Relaxed surfaces of K4IrLiSn9 (I4mm)

Miller indices refer to the conventional cell with roughly a = 10.5 Å, c = 9.3 Å. A slab's termination, or an adsorbate's site, needn't be the most stable one. Unless it was free, the lattice is the bulk crystal's, which may come from another functional.

A (001) slab (3 Ir, 12 K, 3 Li and 27 Sn atoms), relaxed in r2SCAN+rVV10 with the first 17 atoms held:
45
Lattice="10.8729 0 0 0 10.8729 0 0 0 30.1569" pbc="T T F"
Li 5.436 5.436 12.196
Sn 0 0 13.545
Sn 3.783 3.783 13.835
Sn 7.09 3.783 13.835
Sn 3.783 7.09 13.835
Sn 7.09 7.09 13.835
K 3.349 0 15.316
K 7.524 0 15.316
K 0 3.349 15.316
Ir 5.436 5.436 15.266
K 0 7.524 15.316
Sn 5.436 2.905 16.221
Sn 2.905 5.436 16.221
Sn 7.968 5.436 16.221
Sn 5.436 7.968 16.221
Li 0 0 16.612
Sn 5.436 5.436 17.961
Li 0 0 7.827
Sn 1.671 1.671 9.4
Sn 9.202 1.671 9.4
Sn 1.671 9.202 9.4
Sn 9.202 9.202 9.4
Ir 0 0 10.806
K 5.436 2.005 10.891
K 2.005 5.436 10.891
K 8.868 5.436 10.891
K 5.436 8.868 10.891
Sn 2.506 0 11.807
Sn 8.367 0 11.807
Sn 0 2.506 11.807
Sn 0 8.367 11.807
Sn 1.649 1.649 18.252
Sn 9.223 1.649 18.252
Sn 1.649 9.223 18.252
Sn 9.223 9.223 18.252
Ir 0 0 19.655
K 5.436 2.041 19.731
K 2.041 5.436 19.731
K 8.832 5.436 19.731
K 5.436 8.832 19.731
Sn 2.491 0 20.7
Sn 8.382 0 20.7
Sn 0 2.491 20.7
Sn 0 8.382 20.7
Sn 0 0 22.481

A (103) slab (4 Ir, 16 K, 4 Li and 36 Sn atoms), relaxed in r2SCAN+rVV10 with the first 28 atoms held:
60
Lattice="10.8729 0 0 -5.4364 16.8966 0 0 0 29.6495" pbc="T T F"
Sn 0 1.058 12.327
Sn -1.654 11.33 12.635
Sn 1.654 11.33 12.635
K 5.436 7.332 13.088
Sn 5.436 15.057 13.344
Li 5.436 3.76 13.463
Ir 0 9.36 13.585
Sn 0 6.666 13.845
K 5.436 11.361 14.179
Sn -2.531 9.11 14.507
Sn 2.531 9.11 14.507
Sn 3.783 1.736 14.613
Sn 7.09 1.736 14.613
K -2.087 14.594 15.054
K 2.087 14.594 15.054
Sn 0 11.553 15.168
Sn 3.783 4.928 15.477
Sn 7.09 4.928 15.477
K 0 0.93 15.929
Sn 0 8.655 16.186
Li 5.436 14.255 16.305
Ir 5.436 2.958 16.426
Sn 5.436 0.265 16.687
K 0 4.959 17.021
Sn 2.905 2.708 17.348
Sn 7.968 2.708 17.348
Sn -3.783 12.231 17.454
Sn 3.783 12.231 17.454
Li 5.436 16.675 7.863
Sn -3.765 14.635 8.917
Sn 3.765 14.635 8.917
Sn 1.7 0.901 9.832
Sn 9.172 0.901 9.832
K 0 13.661 10.072
Li 0 10.009 10.736
Ir 5.436 15.846 10.744
Sn 5.436 13.118 10.993
K 5.436 0.699 11.159
Sn -2.916 15.455 11.668
Sn 2.916 15.455 11.668
Sn -1.687 8.091 11.797
Sn 1.687 8.091 11.797
K 1.98 4.053 12.078
K 8.893 4.053 12.078
K 3.345 8.251 17.814
K 7.528 8.251 17.814
Sn 5.436 5.129 18.059
Sn -3.806 15.284 18.402
Sn 3.806 15.284 18.402
K 0 11.252 18.745
Sn 5.436 2.244 19.034
Ir 5.436 13.338 19.33
K 0 15.065 19.517
Sn 5.436 10.669 19.55
Sn -2.935 13.008 20.3
Sn 2.935 13.008 20.3
K 2.404 1.098 20.564
K 8.469 1.098 20.564
Sn 5.436 15.378 21.06
Sn 5.436 12.479 22.009

A (103) slab (4 Ir, 16 K, 4 Li and 36 Sn atoms), relaxed in r2SCAN+rVV10 with the first 28 atoms held:
60
Lattice="10.8729 0 0 -5.4364 16.8966 0 0 0 29.6495" pbc="T T F"
Sn 0 1.058 12.327
Sn -1.654 11.33 12.635
Sn 1.654 11.33 12.635
K 5.436 7.332 13.088
Sn 5.436 15.057 13.344
Li 5.436 3.76 13.463
Ir 0 9.36 13.585
Sn 0 6.666 13.845
K 5.436 11.361 14.179
Sn -2.531 9.11 14.507
Sn 2.531 9.11 14.507
Sn 3.783 1.736 14.613
Sn 7.09 1.736 14.613
K -2.087 14.594 15.054
K 2.087 14.594 15.054
Sn 0 11.553 15.168
Sn 3.783 4.928 15.477
Sn 7.09 4.928 15.477
K 0 0.93 15.929
Sn 0 8.655 16.186
Li 5.436 14.255 16.305
Ir 5.436 2.958 16.426
Sn 5.436 0.265 16.687
K 0 4.959 17.021
Sn 2.905 2.708 17.348
Sn 7.968 2.708 17.348
Sn -3.783 12.231 17.454
Sn 3.783 12.231 17.454
Li 5.436 16.638 7.818
Sn -3.756 14.629 8.868
Sn 3.756 14.629 8.868
K -3.151 11.01 9.468
K 3.151 11.01 9.468
Sn 1.669 0.927 9.77
Sn 9.204 0.927 9.77
K 0 13.894 10.43
Ir 5.436 15.828 10.667
Li 0 9.996 10.886
Sn 5.436 13.173 10.988
K 5.436 0.881 11.34
Sn -2.946 15.597 11.667
Sn 2.946 15.597 11.667
Sn -1.709 8.093 11.794
Sn 1.709 8.093 11.794
K 2.046 4.049 12.28
K 8.827 4.049 12.28
Sn 5.436 5.15 18.044
K 3.378 8.388 18.005
K 7.495 8.388 18.005
Sn -3.764 15.431 18.226
Sn 3.764 15.431 18.226
K 0 11.782 18.797
Sn 5.436 2.286 19.068
Ir 5.436 13.482 19.167
Sn 5.436 10.845 19.664
Sn -2.951 13.341 20.233
Sn 2.951 13.341 20.233
K 0 15.743 20.241
Sn 5.436 15.725 20.768
Sn 5.436 12.9 21.938
